Relaxed structures: amorphous In44Hf30Zn26 oxide

A learned potential made each cell by melting and quenching, and DFT then relaxed it at 0 K.

A cell of the glass, with its volume free (Hf12In18O61Zn10), relaxed in r2SCAN+rVV10:
101
Lattice="10.8132 0 0 0 10.8132 0 0 0 10.8132" pbc="T T T"
O 0.311 2.875 0.086
O 8.87 8.659 0.099
O 8.48 5.82 0.236
Zn 5.253 0.488 0.463
Hf 2.535 8.998 0.554
In 0.876 0.939 0.838
O 6.128 7.35 0.893
Zn 3.733 2.825 0.978
Hf 9.844 4.209 0.965
O 4.418 9.748 0.98
O 3.453 7.206 1.078
Hf 6.873 2.732 1.181
Zn 8.662 10.578 1.257
O 2.604 4.392 1.443
O 10.761 6.035 1.551
In 7.238 5.895 2.034
O 2.343 1.885 2.057
O 5.709 4.256 2.123
O 1.858 9.969 2.195
O 10.185 0.622 2.338
O 5.217 1.528 2.269
O 8.2 3.953 2.274
O 7.747 1.381 2.44
In 5.134 8.504 2.456
O 10.522 3.385 2.697
In 3.054 5.918 2.684
O 7.082 9.663 2.742
Zn 1.55 3.446 3.031
O 9.692 8.592 3.003
In 3.192 0.648 3.406
O 6.35 7.157 3.51
In 10.712 6.697 3.603
Hf 9.151 2.367 3.733
O 8.648 6.379 3.703
In 0.214 10.037 3.682
Hf 6.288 0.457 3.828
O 3.769 7.478 3.83
O 1.466 5.366 3.978
O 4.575 9.988 3.992
In 5.507 3.441 4.068
Hf 7.994 8.432 4.151
O 3.974 4.864 4.436
O 1.047 8.15 4.746
O 4.58 1.687 4.771
O 7.17 2.062 4.771
O 1.865 10.729 4.883
O 9.985 0.956 5.022
O 1.676 2.838 5.046
In 5.283 6.464 5.19
In 3.013 8.878 5.206
O 9.087 3.652 5.313
O 7.071 10.09 5.338
O 6.392 4.655 5.58
O 9.435 8.909 5.593
Hf 2.408 4.523 5.725
In 8.317 5.612 5.658
O 7.146 7.396 5.942
O 10.196 6.33 6.055
In 0.903 1.341 6.365
In 8.773 10.753 6.47
O 4.386 7.727 6.584
Zn 4.246 1.876 6.656
In 7.484 3.074 6.736
Hf 0.145 8.155 6.658
O 1.652 5.902 7.008
O 3.717 3.827 7.068
O 2.089 8.814 7.237
O 2.721 0.931 7.345
In 6.254 8.702 7.34
O 10.714 10.327 7.418
O 0.194 2.948 7.71
O 8.373 1.549 7.847
O 8.375 4.829 7.815
In 10.576 5.044 7.75
O 5.782 2.36 7.858
Zn 2.964 7 7.944
O 5.085 10.336 8.14
O 7.882 9.767 8.162
Hf 3.117 10.152 8.45
O 10.228 7.583 8.538
Zn 6.714 0.677 8.793
Hf 4.514 3.671 8.994
O 6.312 7.478 9.082
In 9.761 9.611 9.207
In 9.813 2.211 9.273
O 3.399 5.547 9.291
Zn 7.488 5.648 9.326
O 3.533 8.304 9.491
O 2.987 2.911 9.92
O 0.052 5.236 9.854
O 5.783 4.96 9.96
O 2.329 10.714 10.201
Hf 4.738 6.764 10.255
O 10.049 0.441 10.37
Zn 1.778 4.357 10.362
Zn 6.986 8.784 10.497
O 5.398 2.348 10.59
O 8.401 3.039 10.667
Hf 10.185 7.074 10.677
O 7.037 10.79 10.678
O 0.749 8.461 10.751

A cell of the glass, with its volume free (Hf12In18O62Zn11), relaxed in r2SCAN+rVV10:
103
Lattice="10.9204 0 0 0 10.9204 0 0 0 10.9204" pbc="T T T"
In 7.001 1.786 0.024
Hf 4.227 3.7 0.055
O 0.749 1.777 0.37
In 2.797 6.667 0.367
Zn 4.241 9.443 0.422
O 9.04 1.888 0.592
Zn 10.057 6.215 0.624
Zn 0.593 8.694 0.604
O 9.684 8.029 0.695
Hf 8.527 9.599 0.716
In 6.703 5.722 0.967
Hf 2.147 0.68 1.225
O 2.655 4.574 1.195
O 10.88 4.554 1.245
O 3.655 2.056 1.309
Zn 9.033 3.75 1.428
O 1.188 6.997 1.567
O 5.343 4.143 1.653
O 1.432 9.818 1.837
O 8.584 5.667 1.886
O 3.841 8.047 1.903
O 4.127 10.604 2.033
Zn 10.3 1.355 2.072
O 6.668 1.78 2.163
O 7.387 8.645 2.19
O 9.1 10.698 2.304
Hf 1.341 5.317 2.772
Zn 5.559 8.149 2.819
Hf 4.863 1.306 2.956
O 6.178 6.298 2.98
O 1.133 1.144 3.101
O 9.428 2.878 3.139
In 2.779 9.373 3.298
In 8.333 6.852 3.527
Hf 4.921 4.731 3.567
Hf 7.818 2.12 3.943
O 4.019 2.889 3.9
O 3.095 5.709 3.898
In 7.893 9.914 3.948
O 0.001 6.281 4.019
O 0.994 3.84 4.06
O 6.628 3.72 4.163
O 6.39 0.598 4.322
Zn 2.186 2.39 4.315
O 3.676 0.137 4.516
Zn 0.027 0.422 4.633
O 9.155 8.425 4.596
O 6.046 8.757 4.643
O 1.269 9.62 4.871
O 9.006 0.58 4.989
In 10.202 4.389 5.061
O 8.492 5.654 5.256
In 0.08 7.899 5.382
O 5.314 5.578 5.558
Zn 5.448 10.413 5.708
O 8.679 3.075 5.837
O 1.28 1.502 5.958
Hf 7.028 4.5 6.051
In 2.99 5.647 6.069
Zn 5.382 7.646 6.113
Hf 2.583 10.817 6.269
O 3.131 3.698 6.649
O 1.662 7.186 6.638
O 3.978 9.252 6.553
O 6.421 2.725 6.778
O 0.409 4.727 6.834
In 8.195 1.236 7.007
O 6.682 10.729 7.192
O 3.691 0.976 7.547
In 1.376 2.983 7.535
O 10.065 7.843 7.472
O 4.026 6.714 7.639
O 6.566 7.764 7.71
O 1.456 9.952 7.705
In 4.682 2.815 7.807
O 9.987 0.329 7.877
O 7.37 5.329 7.953
In 2.909 8.453 8.246
In 0.584 6.264 8.309
Hf 8.356 7.189 8.532
Hf 10.598 9.519 8.659
In 6.412 9.655 8.889
O 8.125 2.016 8.974
O 10.712 3.209 9.029
Hf 5.452 6.333 9.012
In 8.624 4.033 9.132
O 4.991 4.405 9.097
O 8.543 9.051 9.256
O 2.64 2.806 9.43
Zn 3.488 0.973 9.488
O 9.7 5.873 9.467
O 1.155 8.128 9.565
O 4.653 8.547 9.615
O 1.928 5.513 9.685
In 10.081 1.35 9.809
O 5.143 2.022 9.993
O 7.119 6.911 10.163
O 10.376 10.305 10.537
O 2.78 10.535 10.51
In 1.139 3.775 10.648
O 6.848 10.513 10.766
O 7.537 4.001 10.905
O 4.7 6.02 10.896

A cell of the glass, with its volume free (Hf12In18O61Zn10), relaxed in r2SCAN+rVV10:
101
Lattice="10.9145 0 0 0 10.9145 0 0 0 10.9145" pbc="T T T"
O 9.812 8.338 0.024
Hf 8.433 6.794 0.083
Hf 3.305 6.297 0.209
Zn 2.797 3.303 0.409
In 6.351 4.161 0.461
O 2.559 10.193 0.452
O 8.491 3.554 0.88
O 10.029 5.752 0.904
O 4.443 7.991 0.92
O 7.144 8.354 0.942
In 8.612 10.002 0.901
O 10.74 10.725 1.136
O 7.005 0.562 1.206
O 2.019 5.128 1.194
O 1.799 7.752 1.253
Zn 0.305 1.616 1.511
Zn 5.176 1.358 1.604
O 4.824 5.619 1.675
O 10.841 3.472 1.865
Zn 0.548 6.568 1.91
Zn 7.96 1.966 1.977
O 7.738 6.046 2.01
Hf 3.072 9.117 2.115
O 6.099 3.026 2.191
Hf 6.013 7.242 2.33
O 3.076 2.916 2.51
Hf 9.153 4.58 2.543
O 4.064 0.065 2.605
O 8.9 9.811 2.942
In 1.49 4.189 3.171
In 10.904 10.175 3.189
In 4.694 4.268 3.34
O 0.755 1.231 3.53
Zn 2.693 1.295 3.49
O 10.737 5.647 3.464
O 4.481 8.362 3.458
O 9.002 2.309 3.565
O 1.68 9.14 3.583
O 7.021 8.191 4.041
O 5.891 5.97 4.093
O 3.001 5.166 4.295
O 8.284 4.668 4.378
In 4.936 10.372 4.429
O 6.818 0.326 4.6
In 7.325 2.493 4.868
O 5.434 3.096 4.87
Hf 8.179 9.697 4.854
O 0.615 3.512 5.104
Hf 7.753 6.478 5.147
O 9.293 7.855 5.14
O 3.382 0.757 5.249
Hf 10.42 1.771 5.233
O 10.055 10.597 5.18
In 4.724 7.259 5.286
Zn 10.223 4.961 5.385
In 0.261 8.163 5.894
Zn 4.349 2.236 6.128
O 4.874 9.219 6.129
In 2.342 4.87 6.266
O 8.784 2.443 6.353
O 0.67 6.092 6.361
O 6.501 7.038 6.547
O 1.946 9.016 6.573
O 8.861 5.453 6.791
O 3.54 6.547 6.788
In 2.304 0.124 6.927
O 0.515 1.329 6.904
O 7.794 9.896 6.937
O 3.366 3.455 7.222
O 5.414 1.473 7.57
In 5.849 10.356 7.623
O 6.283 4.551 7.852
O 10.478 8.102 7.884
Hf 3.154 8.071 8.022
In 8.157 3.605 8.125
In 10.382 6.098 8.202
O 3.635 9.998 8.273
Hf 6.477 6.456 8.471
In 9.095 9.426 8.561
O 2.432 1.377 8.679
In 4.791 3.225 8.758
Hf 0.446 1.428 8.966
O 4.938 7.636 8.962
O 9.798 2.742 9.145
O 0.288 10.4 9.11
O 7.838 7.776 9.162
O 0.73 4.968 9.358
O 8.911 5.269 9.563
O 6.734 2.85 9.73
O 2.228 7.527 9.66
O 5.72 10.473 9.759
O 8.579 10.875 9.897
In 3.678 0.3 9.97
Zn 7.018 1.027 10.14
O 3.964 4.672 10.132
O 6.541 5.994 10.506
Zn 5.772 8.697 10.474
Hf 10.482 4.049 10.64
In 0.846 9.098 10.647
O 1.025 2.435 10.713
O 4.295 2.055 10.872

A cell of the glass, with its volume free (Hf12In16O58Zn10), relaxed in r2SCAN+rVV10:
96
Lattice="10.6407 0 0 0 10.6407 0 0 0 10.6407" pbc="T T T"
In 7.923 3.324 0.212
O 2.576 10.285 0.302
O 1.311 2.861 0.434
O 10.131 7.761 0.428
O 8.206 5.397 0.554
Zn 5.455 1.315 0.729
O 0.213 0.419 0.817
O 6.972 7.982 0.828
O 2.031 7.74 1.011
O 0.337 5.407 1.095
O 5.287 9.968 1.204
In 2.221 1.318 1.605
O 6.459 2.795 1.572
Hf 3.331 5.945 1.827
In 3.462 9.165 1.758
O 9.413 2.888 1.885
O 5.225 5.367 1.981
O 4.164 1.675 2.2
In 7.154 6.237 2.17
O 2.867 4.017 2.268
Hf 0.243 7.162 2.265
Hf 0.759 3.913 2.362
In 9.658 0.788 2.516
In 6.842 9.435 2.483
O 8.896 9.406 2.665
In 4.932 3.531 2.946
O 4.036 7.6 2.889
O 0.926 1.988 3.132
Zn 7.839 2.941 3.154
O 1.672 5.994 3.165
O 2.682 10.421 3.254
O 7.604 1.011 3.403
O 9.262 6.747 3.365
O 7.354 4.702 3.723
O 0.659 8.539 3.677
O 6.747 7.662 3.779
Zn 4.37 0.734 3.866
O 10.451 4.352 4.03
O 5.553 9.929 4.309
O 10.212 0.149 4.552
Hf 9.369 8.808 4.597
O 4.321 5.744 4.726
Hf 4.938 7.849 4.668
O 4.836 2.434 4.821
Hf 8.923 5.252 4.945
Zn 2.341 5.533 4.944
Hf 1.664 9.822 4.884
In 0.162 2.346 5.12
In 7.008 0.599 5.334
O 8.819 3.007 5.446
O 1.862 3.706 5.595
O 3.284 8.832 5.564
O 9.225 7.158 5.869
O 1.625 0.931 5.959
O 7.99 9.474 5.973
O 0.291 8.967 6.294
In 3.213 2.358 6.362
In 5.392 5.062 6.358
O 7.418 5.273 6.554
O 2.039 6.518 6.618
O 5.437 7.264 6.635
O 10.094 5.03 6.777
O 7.101 1.42 7.182
In 7.512 7.562 7.162
Zn 0.245 0.017 7.282
Hf 0.204 7.079 7.321
Zn 3.483 7.904 7.291
O 4.243 0.87 7.36
Zn 1.172 4.407 7.373
In 8.541 3.449 7.501
O 4.283 3.838 7.59
O 9.674 1.455 7.832
In 5.522 2.239 8.438
O 1.596 2.839 8.375
O 9.112 6.956 8.627
Hf 7.993 0.265 8.711
O 1.28 8.288 8.699
O 7.122 8.933 8.693
O 7.015 3.572 8.944
O 0.962 5.754 8.94
In 3.356 0.105 9.037
O 1.226 0.309 8.959
O 3.971 8.628 9.064
O 9.569 9.728 9.31
O 9.715 3.755 9.438
O 6.199 0.538 9.669
Hf 0.031 1.871 9.719
Zn 2.456 7.061 9.669
In 2.839 3.745 9.765
O 4.017 2.042 10.005
Hf 9.886 5.68 10.06
Zn 5.695 8.99 10.064
O 8.679 1.418 10.229
Zn 8.389 8.221 10.162
Hf 0.658 9.358 10.304
O 3.384 5.59 10.458

A cell of the glass, with its volume free (Hf12In18O62Zn11), relaxed in r2SCAN+rVV10:
103
Lattice="10.9919 0 0 0 10.9919 0 0 0 10.9919" pbc="T T T"
O 5.396 2.381 0.183
O 2.829 3.868 0.339
O 10.905 7.161 0.441
O 5.217 5.872 0.654
O 8.555 5.578 0.805
O 2.169 9.259 0.844
O 8.41 0.537 0.906
In 3.522 1.916 0.973
Hf 4.201 9.19 1.144
In 6.474 1.021 1.251
Hf 3.245 5.656 1.33
Zn 9.809 1.918 1.401
Hf 6.874 6.742 1.419
O 8.455 8.151 1.416
O 4.637 0.101 1.572
O 10.95 0.262 1.728
In 10.487 5.422 1.833
O 5.949 8.492 1.914
Hf 9.337 9.843 1.973
O 3.542 7.537 2.244
O 1.417 6.072 2.42
O 10.357 3.314 2.521
O 2.297 2.171 2.596
O 7.185 2.374 2.635
In 1.455 8.284 2.553
O 4.013 4.83 3.066
O 6.916 5.731 3.155
O 10.494 8.827 3.32
O 7.89 10.394 3.297
In 1.004 0.778 3.468
In 6.052 3.928 3.484
O 2.232 10.127 3.489
Zn 6.44 9.129 3.7
O 9.864 5.58 3.977
Zn 3.923 6.775 4.066
O 4.84 2.428 4.189
In 2.886 3.386 4.167
In 7.87 1.29 4.294
O 9.961 1.282 4.545
Hf 10.337 3.471 4.519
Zn 8.024 6.129 4.731
O 2.201 7.703 4.699
O 4.764 8.923 4.684
O 8.299 3.357 4.898
In 0.515 6.569 4.891
O 1.189 4.625 5.006
O 7.437 8.015 5.006
Zn 9.25 8.847 4.957
O 1.101 2.139 5.112
Hf 2.904 9.674 5.348
O 5.105 6.11 5.451
O 6.492 0.539 5.681
O 3.412 0.5 6.045
Hf 4.949 1.815 6.151
O 10.35 7.65 6.192
O 1.055 10.277 6.25
O 3.526 3.527 6.257
O 9.491 10.187 6.342
Hf 5.499 7.895 6.366
Hf 10.656 1.013 6.637
O 6.245 3.306 6.623
O 8.074 5.55 6.619
O 10.315 3.348 6.661
In 1.526 3.614 6.857
Hf 8.178 3.55 7.025
Zn 4.925 4.864 6.956
O 3.782 8.895 7.029
In 7.618 10.639 7.215
O 8.731 1.494 7.295
Zn 8.971 6.914 7.534
O 6.802 8.773 7.577
Hf 0.108 9.08 7.636
O 1.232 1.83 7.93
O 4.866 6.844 8.081
In 2.856 0.491 8.219
O 4.686 1.454 8.198
O 1.231 7.422 8.176
O 10.632 10.927 8.558
O 1.661 4.434 8.736
O 9.416 8.476 8.651
O 5.079 4.4 8.892
In 3.206 8.004 8.875
O 1.907 9.769 8.932
O 7.67 3.431 9.028
O 9.615 5.956 9.197
Zn 5.817 2.632 9.3
O 7.149 10.855 9.308
Zn 6.374 9.043 9.467
Zn 3.399 4.658 9.597
Zn 5.791 6.055 9.625
In 0.745 6.118 9.738
In 9.036 0.416 9.802
In 1.029 2.83 10.033
O 4.595 8.989 10.222
In 9.054 4.215 10.275
O 7.127 7.331 10.274
O 10.003 2.181 10.414
O 2.786 6.462 10.415
O 2.189 1.15 10.477
Hf 9.201 7.664 10.504
In 0.928 10.436 10.726
O 9.946 9.655 10.918
O 0.082 4.461 10.978

A cell of the glass, with its volume free (Hf12In18O61Zn10), relaxed in r2SCAN+rVV10:
101
Lattice="10.8784 0 0 0 10.8784 0 0 0 10.8784" pbc="T T T"
O 5.83 6.983 0.169
In 9.898 9.05 0.237
Hf 9.364 1.527 0.267
O 5.276 4.143 0.463
O 2.495 3.062 0.562
Zn 4.374 0.293 0.671
O 3.296 6.152 0.884
O 0.319 5.093 0.975
Zn 1.528 1.302 1.155
Hf 4.321 8.015 1.212
Zn 6.978 10.014 1.23
O 7.868 2.654 1.261
O 8.913 10.579 1.257
In 1.347 6.833 1.35
In 6.618 5.6 1.528
O 8.635 5.712 1.585
Hf 3.92 3.629 1.848
O 10.638 1.985 1.899
O 2.522 8.604 1.91
O 5.054 9.866 1.865
O 10.642 8.265 2.089
O 4.298 1.726 2.217
Zn 10.469 4.006 2.418
O 7.768 8.577 2.524
O 1.622 0.203 2.84
O 6.948 0.609 2.817
O 5.355 6.963 2.759
Zn 9.157 7.121 2.835
O 6.143 4.181 3.031
Hf 7.582 2.691 3.255
Hf 1.285 9.022 3.439
In 8.713 10.328 3.405
O 3.504 4.611 3.469
O 1.324 6.748 3.605
Hf 5.063 0.534 3.671
O 1.065 3.401 3.734
O 9.031 4.038 3.821
Hf 0.403 1.46 3.895
In 6.323 8.503 3.993
O 9.157 1.465 4.243
O 10.6 10.137 4.242
O 4.637 9.596 4.414
In 5.212 5.593 4.451
Hf 1.917 5.105 4.639
O 6.254 2.032 4.727
O 9.06 6.736 4.694
O 3.861 1.264 5.113
O 7.787 9.766 5.198
O 1.952 9.228 5.322
O 3.432 6.399 5.454
O 6.237 7.13 5.492
Hf 9.31 4.98 5.651
Zn 3.812 8.269 5.708
O 1.041 1.239 5.801
O 0.368 4.761 6.021
In 8.173 1.333 6.194
O 2.942 3.816 6.165
O 5.466 4.441 6.18
In 8.147 7.951 6.309
Hf 4.964 2.436 6.391
In 10.863 10.006 6.359
O 8.252 3.443 6.526
In 2.882 10.833 6.479
Zn 1.345 2.944 6.783
O 10.177 8.21 7.03
O 6.347 1.071 7.12
O 8.365 6.042 7.24
O 4.274 9.45 7.204
O 9.611 0.461 7.364
In 3.669 5.394 7.367
O 3.665 1.467 7.683
In 6.881 4.7 7.725
O 7.161 8.838 7.949
O 2.52 7.028 8.041
O 1.383 10.302 7.975
In 0.508 7.216 8.316
O 5.36 3.286 8.475
O 5.313 6.426 8.517
Zn 4.08 8.118 8.506
Zn 0.119 0.997 8.598
O 1.422 2.435 8.691
In 6.55 10.764 8.77
O 10.829 5.43 9.034
O 3.104 4.406 9.22
Hf 3.546 2.35 9.395
Hf 7.012 7.57 9.458
O 7.94 1.253 9.716
O 7.442 4.859 9.79
In 1.95 9.774 9.897
O 5.222 1.276 10.139
In 1.109 4.06 10.065
Zn 4.383 5.592 10.188
O 8.871 7.479 10.168
In 6.671 2.868 10.262
O 10.048 3.175 10.301
O 0.771 8.102 10.324
O 3.782 8.814 10.287
O 6.662 9.385 10.335
O 10.825 0.113 10.406
In 9.361 5.313 10.512
O 2.71 0.672 10.601
